Relaxed point defects in BeZnGe2As4 (I-42m)

Each is one defect in a periodic cell, named by the atoms that it adds and removes. Nearby atoms may have rearranged, and its site needn't be the most stable one. Unless it was free, the lattice is the bulk crystal's, which may come from another functional.

Zn in place of one Ge atom (As24Be6Ge11Zn7, charge -1, atomic moments summing to 0.6 μB), relaxed in r2SCAN:
48
Lattice="2.7682 -8.3047 -5.4937 2.7682 8.3047 -5.4937 8.3047 -2.7682 5.4937" pbc="T T T"
Ge 5.536 -2.773 -8.246
Zn 5.531 2.757 -8.249
As 4.08 -4.076 -6.752
As 6.98 -1.435 -6.777
As 4.058 1.478 -6.794
Zn 5.521 -5.573 -5.47
Be 8.283 -2.762 -5.495
Zn 5.483 0.018 -5.505
As 4.061 -7.009 -4.239
As 6.981 -4.078 -4.222
As 12.529 -4.077 -4.224
As 4.086 -1.466 -4.211
As 9.612 -1.45 -4.236
As 7.001 1.451 -4.244
As 4.077 4.073 -4.241
Ge 5.505 -8.284 -2.791
Ge 8.32 0.008 -2.751
Ge 5.543 2.764 -2.768
Ge 8.286 -5.536 -2.741
Ge 5.524 -2.792 -2.701
Ge 11.08 -2.747 -2.727
Ge 2.777 -0.013 -2.734
As 6.814 -6.846 -1.285
As 4.235 -4.259 -1.302
As 9.752 -4.212 -1.295
As 1.331 -1.341 -1.265
As 6.862 -1.301 -1.279
As 4.242 1.322 -1.277
As 9.783 1.323 -1.284
As 6.841 4.225 -1.273
As 9.749 -9.76 -1.241
Zn 8.299 -8.256 0.024
Be 5.54 -5.501 0.02
Be 11.039 -5.528 0.003
Zn 2.828 -2.797 -0.002
Zn 8.305 -2.77 0.009
Be 0.032 -0.016 -0.001
Be 5.538 -0.007 0.005
Be 11.057 -0.043 0.006
Zn 8.307 2.762 0.005
As 9.772 -6.841 1.251
As 6.857 -4.225 1.291
As 4.235 -1.319 1.286
As 9.752 -1.314 1.3
As 6.843 1.309 1.284
Ge 8.353 -5.552 2.711
Ge 5.549 -2.766 2.759
Ge 8.294 -0.006 2.771

Ge in place of one Be atom (As24Be5Ge13Zn6, charge +2), loosely relaxed in r2SCAN:
48
Lattice="2.7682 -8.3047 -5.4937 2.7682 8.3047 -5.4937 8.3047 -2.7682 5.4937" pbc="T T T"
Ge 5.588 -2.803 -8.192
Ge 8.353 -0.038 -8.187
Ge 5.501 2.813 -8.182
As 4.066 -4.078 -6.755
As 6.994 -1.444 -6.732
As 4.08 1.458 -6.736
Zn 5.581 -5.5 -5.559
Be 8.298 -2.778 -5.5
Zn 5.533 0.002 -5.478
Be 8.288 2.756 -5.518
Zn 11.03 0.023 -5.419
Zn 5.566 5.508 -5.424
As 6.996 -4.079 -4.216
As 4.076 -1.469 -4.234
As 9.589 -1.466 -4.212
As 6.996 1.456 -4.226
As 4.07 4.066 -4.219
As 4.178 -6.894 -4.117
As 12.432 -4.175 -4.118
Ge 8.308 -5.533 -2.755
Ge 5.537 -2.763 -2.757
Ge 2.809 0.042 -2.801
Ge 11.021 2.732 -2.803
Ge 5.546 2.762 -2.764
Ge 8.27 5.482 -2.795
Ge 11.026 -2.722 -2.698
Ge 8.284 -0.003 -2.749
As 9.664 -9.664 -1.366
As 1.4 -1.405 -1.369
As 6.863 -6.837 -1.257
As 4.234 -4.202 -1.258
As 9.746 -4.225 -1.26
As 6.839 -1.317 -1.272
As 4.237 1.314 -1.281
As 9.755 1.306 -1.284
As 6.83 4.227 -1.275
Zn 8.266 2.736 -0.069
Be 11.062 -5.529 -0.018
Zn 8.296 -2.761 -0.012
Be 5.537 -0.006 -0.029
Be 11.063 0.011 -0.021
As 6.838 -4.231 1.235
As 9.762 -1.31 1.242
As 9.773 -6.848 1.267
As 4.237 -1.298 1.27
As 6.829 1.311 1.258
Ge 8.345 0.038 2.688
Ge 8.303 -2.767 5.493

Ge in place of one Be atom (As24Be5Ge13Zn6, charge +1, atomic moments summing to 0.5 μB), loosely relaxed in r2SCAN:
48
Lattice="2.7682 -8.3047 -5.4937 2.7682 8.3047 -5.4937 8.3047 -2.7682 5.4937" pbc="T T T"
Ge 5.586 -2.81 -8.198
Ge 8.348 -0.058 -8.214
Ge 5.486 2.804 -8.211
As 4.06 -4.084 -6.757
As 6.997 -1.452 -6.731
As 4.072 1.461 -6.734
Zn 5.578 -5.498 -5.552
Ge 2.777 -8.29 -5.491
Be 8.308 -2.769 -5.491
Zn 5.544 0.013 -5.48
Zn 11.037 0.041 -5.412
Zn 5.573 5.517 -5.42
As 7.002 -4.072 -4.211
As 4.084 -1.465 -4.234
As 9.595 -1.453 -4.199
As 7.009 1.463 -4.217
As 4.081 4.07 -4.203
As 4.188 -6.891 -4.101
As 12.442 -4.163 -4.111
Ge 8.297 -5.544 -2.759
Ge 5.526 -2.773 -2.758
Ge 2.805 0.032 -2.803
Ge 8.28 -0.003 -2.75
Ge 11.01 2.729 -2.823
Ge 5.544 2.752 -2.766
Ge 8.267 5.47 -2.813
Ge 11.021 -2.723 -2.705
As 9.653 -9.672 -1.364
As 1.388 -1.412 -1.373
As 6.849 -6.853 -1.268
As 4.216 -4.215 -1.265
As 9.741 -4.23 -1.265
As 6.834 -1.321 -1.273
As 4.23 1.31 -1.28
As 9.758 1.305 -1.282
As 6.826 4.227 -1.275
Zn 8.278 2.747 -0.07
Be 5.527 -5.543 -0.029
Be 11.064 -5.526 -0.02
Zn 8.299 -2.761 -0.01
Be 5.536 -0.004 -0.027
Be 11.071 0.019 -0.011
As 6.842 -4.229 1.245
As 9.767 -1.306 1.25
As 9.779 -6.831 1.281
As 4.25 -1.297 1.283
As 6.832 1.321 1.257
Ge 8.331 0.031 2.685

Ge in place of one Zn atom (As24Be6Ge13Zn5, charge +2), relaxed in r2SCAN:
48
Lattice="2.7682 -8.3047 -5.4937 2.7682 8.3047 -5.4937 8.3047 -2.7682 5.4937" pbc="T T T"
Ge 5.484 -2.786 -8.256
As 4.072 -4.103 -6.769
As 7.003 -1.456 -6.781
As 4.073 1.471 -6.78
Zn 5.535 -5.529 -5.494
Be 8.312 -2.769 -5.455
Ge 5.535 0.005 -5.477
Zn 5.528 5.541 -5.496
As 4.074 -6.996 -4.24
As 7.004 -4.092 -4.221
As 12.539 -4.08 -4.243
As 4.058 -1.48 -4.201
As 9.646 -1.447 -4.214
As 7.016 1.478 -4.192
As 4.068 4.092 -4.218
Ge 5.556 -8.256 -2.776
Ge 2.823 -5.513 -2.776
Ge 8.319 -5.547 -2.758
Ge 11.063 -2.823 -2.768
Ge 5.597 -2.777 -2.734
Ge 2.752 0.042 -2.725
Ge 8.329 -0.049 -2.711
Ge 5.485 2.789 -2.718
Ge 8.299 5.54 -2.744
As 9.756 -9.76 -1.271
As 6.858 -6.843 -1.272
As 4.226 -4.194 -1.275
As 9.745 -4.225 -1.269
As 1.315 -1.319 -1.277
As 4.222 1.314 -1.25
As 9.772 1.315 -1.274
As 6.84 4.23 -1.267
As 6.846 -1.314 -1.237
Be 5.535 -5.531 -0.069
Be 11.07 -5.547 -0.066
Zn 8.325 -8.29 -0.015
Zn 8.289 -2.798 0.018
Be 5.521 -0.004 0.003
Be 11.049 -0.008 0.039
Zn 8.297 2.758 0.004
As 9.778 -6.84 1.275
As 6.812 -4.249 1.284
As 4.21 -1.323 1.279
As 9.74 -1.324 1.278
As 6.841 1.303 1.265
Ge 8.308 -5.535 2.735
Ge 8.283 -0.007 2.739
Be 8.304 -2.767 5.459

Ge in place of one Zn atom (As24Be6Ge13Zn5, charge +1, atomic moments summing to 0.5 μB), relaxed in r2SCAN:
48
Lattice="2.7682 -8.3047 -5.4937 2.7682 8.3047 -5.4937 8.3047 -2.7682 5.4937" pbc="T T T"
Ge 5.474 -2.784 -8.276
As 4.07 -4.094 -6.766
As 6.997 -1.468 -6.785
As 4.057 1.465 -6.773
Zn 5.546 -5.512 -5.492
Be 8.321 -2.766 -5.452
Ge 5.551 0.021 -5.476
Zn 5.528 5.543 -5.489
As 4.083 -6.989 -4.241
As 7.018 -4.085 -4.207
As 12.55 -4.079 -4.238
As 4.071 -1.464 -4.191
As 9.656 -1.454 -4.198
As 7.029 1.49 -4.177
As 4.059 4.106 -4.205
Ge 5.547 -8.264 -2.785
Ge 8.313 -5.558 -2.76
Ge 2.814 -5.526 -2.774
Ge 11.063 -2.841 -2.782
Ge 5.596 -2.783 -2.737
Ge 8.327 -0.06 -2.748
Ge 2.744 0.042 -2.731
Ge 5.466 2.783 -2.749
Ge 8.291 5.522 -2.746
As 9.75 -9.766 -1.27
As 6.854 -6.855 -1.276
As 4.221 -4.201 -1.271
As 9.744 -4.234 -1.267
As 1.31 -1.327 -1.283
As 9.759 1.301 -1.286
As 6.823 4.216 -1.271
As 6.846 -1.308 -1.244
As 4.216 1.313 -1.25
Be 5.538 -5.534 -0.071
Be 11.078 -5.535 -0.056
Zn 8.327 -8.291 -0.003
Zn 8.299 -2.783 0.013
Be 5.526 0.003 0.004
Be 11.046 0.006 0.044
Zn 8.303 2.762 0.003
As 9.785 -6.832 1.285
As 6.821 -4.245 1.279
As 4.218 -1.317 1.286
As 9.742 -1.309 1.29
As 6.848 1.305 1.278
Ge 8.297 -5.543 2.728
Ge 8.28 -0.007 2.742
Be 8.311 -2.767 5.459
